Relaxed structures from a DFT study of Cl substituting for Si at the coincidence interface of C54 TiSi2(001) with Ti-terminated TiN(111)

They can include metastable forms and reference structures, such as a clean host or a free molecule. Learned potentials proposed many of the starting structures, and made any amorphous part.

A slab (N57Si84Ti118, net moment 9.9 μB), relaxed in r2SCAN with the first 59 atoms held:
259
Lattice="11.873 4.1324 0 2.3153 12.3972 0 0 0 33.44" pbc="T T F"
N 5.993 2.881 12.629
N 10.833 10.036 12.637
N 9.554 12.662 12.638
N 11.152 15.067 12.637
N 1.489 0.721 12.671
N 3.136 3.07 12.661
N 10.489 5.062 12.72
N 7.623 5.269 12.656
N 4.684 5.479 12.679
N 1.853 5.725 12.714
N 12.097 7.457 12.729
N 9.222 7.666 12.7
N 6.315 7.886 12.724
N 3.45 8.088 12.681
N 7.937 10.29 12.687
N 5.061 10.464 12.736
N 2.166 10.709 12.698
N 12.441 12.46 12.67
N 6.671 12.865 12.661
Ti 6.109 4.567 13.722
Ti 10.93 11.698 13.731
Ti 4.564 2.109 13.843
Ti 7.717 6.919 13.849
Ti 9.324 9.356 13.83
Ti 5.141 12.143 13.834
Ti 1.655 2.391 13.873
Ti 8.968 4.285 13.901
Ti 3.227 4.673 13.916
Ti 4.81 7.104 13.888
Ti 1.941 7.447 13.91
Ti 12.232 9.164 13.885
Ti 3.497 9.743 13.884
Ti 8.077 11.992 13.892
Ti 2.341 12.381 13.874
Ti 12.467 14.15 13.855
Ti 9.672 14.332 13.866
Ti 10.572 6.721 13.986
Ti 6.492 9.552 13.988
Si 6.182 6.657 16.047
Si 10.833 9.557 16.049
Si 13.532 13.508 16.039
Si 8.488 13.602 16.032
Si 1.203 1.204 16.094
Si 3.486 2.709 16.054
Si 8.522 5.519 16.061
Si 8.543 10.79 16.062
Si 3.856 11.013 16.078
Si 10.798 15.091 16.07
Ti 6.071 3.892 16.218
Si 3.765 5.577 16.19
Si 1.316 6.602 16.196
Ti 10.915 12.4 16.217
Ti 1.279 3.96 16.28
Ti 10.782 3.991 16.3
Ti 3.899 8.213 16.301
Ti 8.494 8.15 16.286
Ti 6.212 12.269 16.264
Si 6.184 9.599 16.443
Si 10.831 6.714 16.457
Ti 4.488 2.155 6.504
Ti 1.608 2.373 6.51
Ti 8.99 4.333 6.506
Ti 6.106 4.551 6.503
Ti 3.222 4.767 6.507
Ti 10.603 6.722 6.513
Ti 7.722 6.941 6.51
Ti 4.84 7.161 6.512
Ti 1.958 7.377 6.51
Ti 12.215 9.114 6.511
Ti 9.335 9.328 6.511
Ti 6.455 9.549 6.514
Ti 3.575 9.77 6.515
Ti 10.95 11.723 6.502
Ti 8.069 11.939 6.505
Ti 5.189 12.158 6.512
Ti 2.312 12.38 6.511
Ti 12.569 14.12 6.505
Ti 9.687 14.336 6.499
N 2.988 1.429 7.669
N 7.487 3.607 7.662
N 4.602 3.824 7.662
N 1.723 4.041 7.671
N 11.983 5.781 7.675
N 9.105 5.998 7.674
N 6.219 6.217 7.67
N 3.337 6.436 7.67
N 10.717 8.386 7.674
N 7.835 8.604 7.674
N 4.955 8.823 7.676
N 2.077 9.044 7.672
N 12.332 10.782 7.669
N 9.449 10.995 7.666
N 6.569 11.213 7.671
N 3.691 11.435 7.677
N 11.066 13.393 7.661
N 8.183 13.608 7.662
N 12.685 15.787 7.67
Ti 1.488 0.704 8.904
Ti 5.984 2.88 8.884
Ti 3.102 3.097 8.897
Ti 10.485 5.057 8.91
Ti 7.602 5.276 8.893
Ti 4.717 5.49 8.892
Ti 1.841 5.707 8.904
Ti 12.099 7.447 8.909
Ti 9.216 7.665 8.908
Ti 6.334 7.882 8.91
Ti 3.455 8.1 8.91
Ti 10.832 10.054 8.895
Ti 7.947 10.27 8.903
Ti 5.069 10.488 8.909
Ti 2.19 10.711 8.903
Ti 12.447 12.45 8.89
Ti 9.564 12.664 8.885
Ti 6.682 12.879 8.895
Ti 11.183 15.062 8.893
N 4.486 2.15 10.164
N 1.604 2.374 10.187
N 8.989 4.336 10.173
N 6.1 4.553 10.16
N 3.214 4.766 10.177
N 10.604 6.72 10.19
N 7.723 6.94 10.186
N 4.831 7.161 10.184
N 1.955 7.378 10.178
N 12.216 9.111 10.184
N 9.331 9.321 10.183
N 6.448 9.542 10.194
N 3.571 9.765 10.191
N 10.947 11.72 10.165
N 8.058 11.936 10.171
N 5.184 12.152 10.183
N 12.565 14.125 10.172
N 9.678 14.332 10.156
N 14.18 16.515 10.19
Ti 7.493 3.609 11.425
Ti 4.593 3.826 11.432
Ti 6.208 6.224 11.443
Ti 12.336 10.777 11.444
Ti 9.438 10.984 11.431
Ti 11.062 13.396 11.428
Ti 8.186 13.605 11.437
Ti 2.983 1.427 11.451
Ti 1.724 4.044 11.482
Ti 11.985 5.787 11.489
Ti 9.107 5.997 11.475
Ti 3.337 6.426 11.472
Ti 10.722 8.378 11.473
Ti 7.82 8.6 11.484
Ti 4.952 8.828 11.498
Ti 2.057 9.044 11.457
Ti 6.563 11.204 11.478
Ti 3.681 11.435 11.461
Ti 12.684 15.79 11.473
Ti 4.932 1.943 18.234
Ti 12.071 14.344 18.231
Si 7.372 3.349 18.292
Si 2.594 3.355 18.34
Si 4.873 4.691 18.314
Ti 7.314 6.074 18.317
Si 2.537 8.795 18.341
Ti 9.692 10.207 18.308
Si 2.58 11.589 18.331
Si 12.117 11.599 18.307
Si 4.858 12.962 18.311
Si 9.623 12.95 18.284
Si 9.64 4.723 18.383
Ti 2.556 6.071 18.391
Ti 12.093 6.055 18.432
Si 4.995 7.454 18.407
Si 9.684 7.468 18.431
Si 7.315 8.809 18.419
Si 12.006 8.81 18.397
Ti 4.902 10.231 18.411
Si 7.355 11.56 18.355
Si 4.992 3.324 20.438
Si 9.723 11.622 20.438
Si 7.241 12.96 20.428
Si 12.006 12.97 20.427
Ti 9.647 14.348 20.436
Si 12.071 15.716 20.446
Si 0.17 0.521 20.532
Ti 2.565 1.951 20.485
Si 2.527 4.677 20.511
Si 7.271 4.665 20.468
Ti 4.941 6.051 20.508
Ti 9.696 6.063 20.53
Si 7.341 7.444 20.504
Si 2.591 7.468 20.495
Si 12.109 7.478 20.531
Si 4.903 8.807 20.507
Si 9.667 8.838 20.504
Ti 2.553 10.199 20.494
Ti 7.307 10.215 20.504
Ti 12.075 10.226 20.493
Si 4.952 11.633 20.514
Si 10.875 13.687 22.542
Si 6.118 2.637 22.616
Ti 3.777 3.999 22.605
Ti 8.53 4.021 22.587
Si 10.953 5.407 22.647
Si 3.711 6.779 22.613
Si 8.472 6.75 22.618
Ti 6.118 8.129 22.617
Ti 10.869 8.131 22.635
Si 3.76 9.494 22.643
Si 8.514 9.528 22.616
Si 6.065 10.862 22.606
Si 10.82 10.879 22.561
Ti 8.475 12.281 22.564
Ti 13.214 12.276 22.591
Si 6.141 13.664 22.566
Si 13.196 15.045 22.604
Si 1.359 2.62 22.696
Si 1.408 5.372 22.669
Si 6.161 5.383 22.652
Ti 3.738 12.288 22.66
Si 3.742 2.525 24.718
Si 3.646 5.414 24.675
Si 8.526 5.389 24.723
Si 6.209 6.785 24.722
Si 10.851 9.562 24.722
Si 3.723 10.845 24.747
Si 8.423 10.907 24.707
Ti 6.115 12.265 24.7
Ti 10.845 12.29 24.651
Si 8.53 13.655 24.707
Si 13.26 13.667 24.718
Si 10.797 15.033 24.71
Ti 10.92 4.009 24.802
Si 10.894 6.772 24.804
Ti 3.735 8.082 24.844
Ti 8.52 8.151 24.753
Si 6.133 9.498 24.779
Si 13.127 10.934 24.757
Si 1.493 1.251 24.879
Ti 1.433 4 24.938
Ti 6.078 4.024 24.852
Si 4.921 6.114 26.64
Si 3.74 3.871 26.741
Si 7.463 3.271 26.836
Si 9.531 4.753 26.848
Si 2.37 8.88 26.848
Ti 9.593 10.314 26.834
Ti 12.073 14.435 26.83
Ti 12.025 5.966 26.941
Ti 2.374 6.113 26.893
Ti 7.419 6.189 26.88
Si 9.788 7.509 26.883
Si 7.218 8.838 26.885
Si 11.807 9.071 26.923
Ti 4.874 10.068 26.869
Si 7.147 11.418 26.86
Si 2.751 11.531 26.868
Si 11.943 11.741 26.895
Si 9.795 13.008 26.851
Ti 7.358 14.099 26.872
Si 5.03 12.734 27.043
Si 1.657 3.714 27.85

A slab (ClN57Si83Ti118, net moment 9.8 μB), relaxed in r2SCAN with the first 59 atoms held:
259
Lattice="11.873 4.1324 0 2.3153 12.3972 0 0 0 33.44" pbc="T T F"
N 5.993 2.881 12.629
N 10.833 10.036 12.637
N 9.554 12.662 12.638
N 11.152 15.067 12.637
N 1.489 0.721 12.671
N 3.136 3.07 12.661
N 10.489 5.062 12.72
N 7.623 5.269 12.656
N 4.684 5.479 12.679
N 1.853 5.725 12.714
N 12.097 7.457 12.729
N 9.222 7.666 12.7
N 6.315 7.886 12.724
N 3.45 8.088 12.681
N 7.937 10.29 12.687
N 5.061 10.464 12.736
N 2.166 10.709 12.698
N 12.441 12.46 12.67
N 6.671 12.865 12.661
Ti 6.109 4.567 13.722
Ti 10.93 11.698 13.731
Ti 4.564 2.109 13.843
Ti 7.717 6.919 13.849
Ti 9.324 9.356 13.83
Ti 5.141 12.143 13.834
Ti 1.655 2.391 13.873
Ti 8.968 4.285 13.901
Ti 3.227 4.673 13.916
Ti 4.81 7.104 13.888
Ti 1.941 7.447 13.91
Ti 12.232 9.164 13.885
Ti 3.497 9.743 13.884
Ti 8.077 11.992 13.892
Ti 2.341 12.381 13.874
Ti 12.467 14.15 13.855
Ti 9.672 14.332 13.866
Ti 10.572 6.721 13.986
Ti 6.492 9.552 13.988
Si 6.182 6.657 16.047
Si 10.833 9.557 16.049
Si 13.532 13.508 16.039
Si 8.488 13.602 16.032
Si 1.203 1.204 16.094
Si 3.486 2.709 16.054
Si 8.522 5.519 16.061
Si 8.543 10.79 16.062
Si 3.856 11.013 16.078
Si 10.798 15.091 16.07
Ti 6.071 3.892 16.218
Si 3.765 5.577 16.19
Si 1.316 6.602 16.196
Ti 10.915 12.4 16.217
Ti 1.279 3.96 16.28
Ti 10.782 3.991 16.3
Ti 3.899 8.213 16.301
Ti 8.494 8.15 16.286
Ti 6.212 12.269 16.264
Si 6.184 9.599 16.443
Si 10.831 6.714 16.457
Ti 4.488 2.155 6.504
Ti 1.608 2.373 6.511
Ti 8.99 4.333 6.507
Ti 6.106 4.551 6.503
Ti 3.222 4.767 6.507
Ti 10.603 6.722 6.513
Ti 7.722 6.941 6.51
Ti 4.84 7.161 6.512
Ti 1.958 7.377 6.51
Ti 12.215 9.114 6.511
Ti 9.335 9.328 6.511
Ti 6.455 9.549 6.514
Ti 3.575 9.77 6.515
Ti 10.95 11.723 6.502
Ti 8.069 11.939 6.505
Ti 5.189 12.158 6.512
Ti 2.312 12.38 6.511
Ti 12.569 14.12 6.505
Ti 9.687 14.336 6.499
N 2.988 1.429 7.669
N 7.487 3.607 7.662
N 4.602 3.824 7.663
N 1.723 4.041 7.671
N 11.983 5.781 7.675
N 9.105 5.998 7.674
N 6.219 6.217 7.67
N 3.337 6.436 7.67
N 10.717 8.386 7.674
N 7.835 8.604 7.674
N 4.955 8.823 7.676
N 2.077 9.044 7.672
N 12.332 10.782 7.669
N 9.449 10.995 7.667
N 6.569 11.213 7.671
N 3.691 11.435 7.677
N 11.066 13.393 7.661
N 8.183 13.608 7.662
N 12.685 15.787 7.67
Ti 1.488 0.704 8.904
Ti 5.984 2.88 8.884
Ti 3.102 3.097 8.897
Ti 10.485 5.057 8.91
Ti 7.602 5.276 8.893
Ti 4.717 5.491 8.892
Ti 1.841 5.707 8.904
Ti 12.099 7.447 8.909
Ti 9.216 7.665 8.908
Ti 6.334 7.882 8.91
Ti 3.455 8.1 8.91
Ti 10.832 10.054 8.895
Ti 7.947 10.27 8.903
Ti 5.069 10.488 8.909
Ti 2.19 10.711 8.903
Ti 12.447 12.45 8.89
Ti 9.564 12.664 8.885
Ti 6.682 12.879 8.895
Ti 11.183 15.062 8.893
N 4.486 2.151 10.164
N 1.604 2.374 10.187
N 8.989 4.336 10.173
N 6.1 4.553 10.16
N 3.214 4.766 10.177
N 10.604 6.72 10.19
N 7.723 6.94 10.186
N 4.831 7.161 10.185
N 1.955 7.378 10.178
N 12.216 9.111 10.184
N 9.33 9.321 10.183
N 6.448 9.542 10.194
N 3.571 9.766 10.191
N 10.947 11.72 10.165
N 8.058 11.936 10.171
N 5.184 12.152 10.183
N 12.565 14.125 10.173
N 9.678 14.332 10.156
N 14.18 16.515 10.19
Ti 7.493 3.609 11.425
Ti 4.593 3.827 11.432
Ti 6.208 6.224 11.443
Ti 12.336 10.777 11.444
Ti 9.438 10.984 11.431
Ti 11.062 13.397 11.429
Ti 8.186 13.605 11.437
Ti 2.983 1.427 11.451
Ti 1.724 4.044 11.482
Ti 11.985 5.787 11.489
Ti 9.107 5.997 11.474
Ti 3.337 6.426 11.472
Ti 10.722 8.378 11.472
Ti 7.82 8.6 11.484
Ti 4.952 8.828 11.498
Ti 2.057 9.044 11.457
Ti 6.563 11.204 11.478
Ti 3.681 11.436 11.461
Ti 12.684 15.79 11.473
Ti 4.93 1.942 18.232
Ti 12.069 14.343 18.239
Si 7.369 3.344 18.292
Si 2.593 3.358 18.335
Si 4.872 4.687 18.313
Ti 7.311 6.072 18.319
Si 2.537 8.794 18.339
Ti 9.692 10.207 18.314
Si 2.578 11.591 18.33
Si 12.119 11.598 18.312
Si 9.621 12.945 18.29
Si 4.856 12.96 18.299
Si 9.64 4.724 18.39
Ti 2.559 6.074 18.386
Ti 12.093 6.056 18.428
Si 4.994 7.455 18.405
Si 9.688 7.47 18.436
Si 7.313 8.813 18.419
Si 12.01 8.815 18.402
Ti 4.898 10.229 18.399
Si 7.352 11.554 18.361
Si 4.999 3.322 20.434
Si 7.246 12.962 20.432
Si 12.004 12.961 20.436
Ti 9.651 14.343 20.44
Si 0.158 0.519 20.517
Ti 2.57 1.946 20.467
Si 2.539 4.679 20.497
Si 7.277 4.662 20.475
Ti 4.942 6.054 20.502
Ti 9.695 6.071 20.541
Si 7.336 7.449 20.499
Si 2.589 7.465 20.496
Si 12.1 7.473 20.523
Si 4.897 8.813 20.496
Si 9.651 8.842 20.525
Ti 2.54 10.205 20.487
Ti 7.316 10.208 20.519
Ti 12.063 10.226 20.503
Si 4.951 11.631 20.485
Si 9.728 11.617 20.461
Si 12.066 15.721 20.462
Si 1.377 2.615 22.64
Si 6.125 2.619 22.611
Ti 3.791 3.998 22.601
Ti 8.522 4.001 22.603
Si 1.413 5.361 22.628
Si 6.186 5.403 22.634
Si 3.704 6.745 22.607
Si 8.485 6.834 22.631
Ti 6.109 8.139 22.608
Ti 10.882 8.156 22.633
Si 3.751 9.527 22.611
Si 6.058 10.876 22.581
Si 10.814 10.885 22.62
Ti 3.727 12.279 22.616
Ti 8.463 12.272 22.578
Ti 13.216 12.274 22.599
Si 10.874 13.64 22.564
Si 6.129 13.67 22.561
Si 13.178 15.032 22.637
Si 10.928 5.393 22.669
Si 8.524 9.535 22.695
Si 3.875 2.584 24.73
Si 3.815 5.356 24.737
Si 8.47 5.474 24.663
Si 1.341 6.744 24.715
Si 11.031 6.787 24.71
Si 6.097 9.544 24.716
Si 3.645 10.892 24.736
Ti 6.078 12.26 24.675
Si 8.521 13.646 24.701
Si 13.209 13.66 24.745
Si 10.776 14.935 24.701
Si 1.483 1.208 24.758
Ti 1.437 3.995 24.842
Ti 6.23 4.046 24.818
Si 6.058 6.8 24.752
Ti 3.684 8.139 24.757
Si 10.874 9.535 24.814
Si 8.391 10.954 24.799
Ti 10.855 12.247 24.751
Ti 10.83 4.029 24.865
Ti 8.514 8.126 24.898
Si 9.849 6.132 26.649
Si 8.545 4.065 26.692
Ti 2.553 6.015 26.809
Ti 4.806 10.175 26.847
Si 12.139 11.371 26.827
Ti 11.796 14.135 26.841
Ti 5.21 1.819 26.853
Ti 0.482 2.071 26.872
Si 2.956 3.19 26.877
Si 4.872 4.779 26.875
Ti 7.262 6.237 26.892
Si 4.932 7.462 26.856
Si 2.303 8.835 26.863
Si 7.04 8.978 26.885
Ti 9.619 10.361 26.873
Si 2.607 11.522 26.868
Si 4.977 12.893 26.897
Si 11.795 8.837 26.955
Si 7.115 11.607 26.963
Si 8.989 8.094 27.727
Cl 9.603 14.037 28.279

A slab (N57Si84Ti118, net moment 9.8 μB), relaxed in r2SCAN with the first 59 atoms held:
259
Lattice="11.873 4.1324 0 2.3153 12.3972 0 0 0 33.44" pbc="T T F"
N 5.993 2.881 12.629
N 10.833 10.036 12.637
N 9.554 12.662 12.638
N 11.152 15.067 12.637
N 1.489 0.721 12.671
N 3.136 3.07 12.661
N 10.489 5.062 12.72
N 7.623 5.269 12.656
N 4.684 5.479 12.679
N 1.853 5.725 12.714
N 12.097 7.457 12.729
N 9.222 7.666 12.7
N 6.315 7.886 12.724
N 3.45 8.088 12.681
N 7.937 10.29 12.687
N 5.061 10.464 12.736
N 2.166 10.709 12.698
N 12.441 12.46 12.67
N 6.671 12.865 12.661
Ti 6.109 4.567 13.722
Ti 10.93 11.698 13.731
Ti 4.564 2.109 13.843
Ti 7.717 6.919 13.849
Ti 9.324 9.356 13.83
Ti 5.141 12.143 13.834
Ti 1.655 2.391 13.873
Ti 8.968 4.285 13.901
Ti 3.227 4.673 13.916
Ti 4.81 7.104 13.888
Ti 1.941 7.447 13.91
Ti 12.232 9.164 13.885
Ti 3.497 9.743 13.884
Ti 8.077 11.992 13.892
Ti 2.341 12.381 13.874
Ti 12.467 14.15 13.855
Ti 9.672 14.332 13.866
Ti 10.572 6.721 13.986
Ti 6.492 9.552 13.988
Si 6.182 6.657 16.047
Si 10.833 9.557 16.049
Si 13.532 13.508 16.039
Si 8.488 13.602 16.032
Si 1.203 1.204 16.094
Si 3.486 2.709 16.054
Si 8.522 5.519 16.061
Si 8.543 10.79 16.062
Si 3.856 11.013 16.078
Si 10.798 15.091 16.07
Ti 6.071 3.892 16.218
Si 3.765 5.577 16.19
Si 1.316 6.602 16.196
Ti 10.915 12.4 16.217
Ti 1.279 3.96 16.28
Ti 10.782 3.991 16.3
Ti 3.899 8.213 16.301
Ti 8.494 8.15 16.286
Ti 6.212 12.269 16.264
Si 6.184 9.599 16.443
Si 10.831 6.714 16.457
Ti 4.488 2.155 6.504
Ti 1.608 2.373 6.51
Ti 8.991 4.333 6.507
Ti 6.106 4.551 6.503
Ti 3.222 4.767 6.507
Ti 10.603 6.722 6.513
Ti 7.723 6.941 6.51
Ti 4.84 7.161 6.512
Ti 1.958 7.377 6.51
Ti 12.215 9.114 6.511
Ti 9.335 9.328 6.511
Ti 6.455 9.548 6.514
Ti 3.575 9.77 6.515
Ti 10.951 11.723 6.502
Ti 8.069 11.939 6.505
Ti 5.189 12.158 6.512
Ti 2.312 12.38 6.511
Ti 12.569 14.119 6.505
Ti 9.687 14.336 6.499
N 2.988 1.429 7.669
N 7.487 3.607 7.662
N 4.603 3.824 7.663
N 1.723 4.041 7.671
N 11.983 5.781 7.675
N 9.105 5.998 7.674
N 6.219 6.217 7.67
N 3.337 6.436 7.67
N 10.717 8.386 7.674
N 7.835 8.604 7.674
N 4.955 8.823 7.676
N 2.077 9.044 7.672
N 12.332 10.782 7.669
N 9.449 10.995 7.667
N 6.569 11.213 7.671
N 3.691 11.435 7.677
N 11.066 13.393 7.661
N 8.183 13.608 7.662
N 12.685 15.787 7.67
Ti 1.488 0.704 8.904
Ti 5.984 2.88 8.884
Ti 3.102 3.097 8.897
Ti 10.485 5.057 8.91
Ti 7.602 5.276 8.893
Ti 4.717 5.49 8.892
Ti 1.841 5.707 8.904
Ti 12.099 7.447 8.909
Ti 9.216 7.665 8.908
Ti 6.334 7.882 8.91
Ti 3.455 8.1 8.91
Ti 10.832 10.054 8.895
Ti 7.947 10.27 8.903
Ti 5.069 10.488 8.909
Ti 2.19 10.711 8.903
Ti 12.447 12.45 8.89
Ti 9.565 12.664 8.885
Ti 6.682 12.879 8.895
Ti 11.184 15.062 8.893
N 4.486 2.15 10.164
N 1.604 2.374 10.187
N 8.989 4.336 10.173
N 6.1 4.553 10.16
N 3.214 4.766 10.177
N 10.604 6.72 10.19
N 7.723 6.94 10.186
N 4.831 7.161 10.185
N 1.955 7.378 10.178
N 12.216 9.111 10.184
N 9.33 9.321 10.183
N 6.448 9.542 10.194
N 3.571 9.765 10.191
N 10.947 11.72 10.165
N 8.058 11.936 10.171
N 5.184 12.152 10.183
N 12.565 14.125 10.172
N 9.678 14.332 10.156
N 14.18 16.515 10.19
Ti 7.493 3.609 11.425
Ti 4.593 3.827 11.432
Ti 6.208 6.224 11.443
Ti 12.336 10.777 11.443
Ti 9.438 10.984 11.431
Ti 11.062 13.396 11.429
Ti 8.186 13.605 11.437
Ti 2.983 1.427 11.451
Ti 1.724 4.044 11.482
Ti 11.985 5.787 11.489
Ti 9.107 5.997 11.475
Ti 3.337 6.426 11.472
Ti 10.722 8.378 11.472
Ti 7.82 8.6 11.484
Ti 4.952 8.828 11.498
Ti 2.057 9.044 11.457
Ti 6.563 11.204 11.478
Ti 3.681 11.436 11.461
Ti 12.684 15.79 11.473
Ti 4.931 1.94 18.234
Ti 12.072 14.347 18.242
Si 7.371 3.342 18.299
Si 2.593 3.357 18.332
Si 4.872 4.685 18.311
Ti 7.312 6.072 18.324
Si 2.539 8.794 18.333
Ti 9.693 10.208 18.317
Si 2.581 11.595 18.325
Si 12.121 11.601 18.311
Si 9.622 12.949 18.296
Si 4.855 12.961 18.298
Si 9.639 4.725 18.391
Ti 2.558 6.073 18.38
Ti 12.093 6.058 18.425
Si 4.993 7.452 18.402
Si 9.69 7.471 18.436
Si 7.312 8.811 18.422
Si 12.011 8.818 18.399
Ti 4.899 10.229 18.398
Si 7.354 11.553 18.361
Si 5.005 3.32 20.438
Si 7.25 12.959 20.436
Si 11.999 12.966 20.439
Si 0.154 0.522 20.513
Ti 2.572 1.948 20.465
Si 2.537 4.683 20.484
Si 7.278 4.659 20.486
Ti 4.952 6.048 20.5
Ti 9.693 6.069 20.545
Si 7.346 7.449 20.512
Si 2.591 7.465 20.479
Si 12.093 7.475 20.517
Si 4.908 8.81 20.49
Si 9.648 8.839 20.525
Ti 2.537 10.207 20.473
Ti 7.319 10.21 20.521
Ti 12.058 10.232 20.502
Si 4.953 11.632 20.481
Si 9.728 11.619 20.468
Ti 9.652 14.342 20.461
Si 12.066 15.727 20.467
Si 1.366 2.613 22.617
Si 6.137 2.635 22.641
Ti 3.778 3.998 22.589
Ti 8.53 4.014 22.616
Si 1.406 5.372 22.607
Si 3.712 6.738 22.573
Ti 6.106 8.13 22.615
Ti 10.876 8.159 22.632
Si 3.756 9.54 22.573
Si 6.063 10.884 22.585
Si 10.811 10.899 22.637
Ti 3.729 12.281 22.611
Ti 8.46 12.267 22.585
Ti 13.232 12.275 22.585
Si 10.874 13.63 22.592
Si 6.133 13.673 22.555
Si 13.181 15.023 22.632
Si 6.191 5.389 22.662
Si 10.927 5.39 22.674
Si 8.479 6.808 22.655
Si 8.528 9.529 22.694
Si 1.453 1.212 24.744
Si 3.801 2.623 24.702
Si 3.815 5.379 24.718
Si 8.46 5.452 24.707
Si 1.336 6.744 24.71
Si 11.013 6.806 24.712
Ti 3.745 8.131 24.67
Si 6.12 9.553 24.712
Si 3.665 10.89 24.724
Ti 6.087 12.272 24.687
Si 8.4 13.609 24.692
Si 13.312 13.61 24.721
Si 10.921 14.976 24.682
Ti 1.396 4.02 24.79
Si 6.056 6.79 24.78
Si 10.866 9.559 24.803
Si 8.4 10.921 24.806
Ti 10.848 12.301 24.82
Ti 6.256 3.991 24.909
Ti 10.827 4.018 24.882
Ti 8.505 8.132 24.906
Si 9.841 6.15 26.645
Si 9.663 14.126 26.621
Si 2.822 3.349 26.804
Si 8.514 3.995 26.839
Ti 2.531 5.978 26.822
Ti 4.787 10.144 26.841
Si 12.183 11.443 26.835
Ti 12.222 14.242 26.843
Ti 4.853 1.814 26.864
Ti 0.486 2.081 26.858
Si 4.845 4.793 26.873
Ti 7.261 6.234 26.919
Si 4.811 7.474 26.899
Si 2.562 8.615 26.868
Si 11.802 8.865 26.945
Si 7.038 9 26.89
Ti 9.634 10.374 26.896
Si 2.693 11.687 26.87
Si 4.917 12.782 26.897
Si 7.138 11.586 26.978
Si 8.98 8.106 27.729
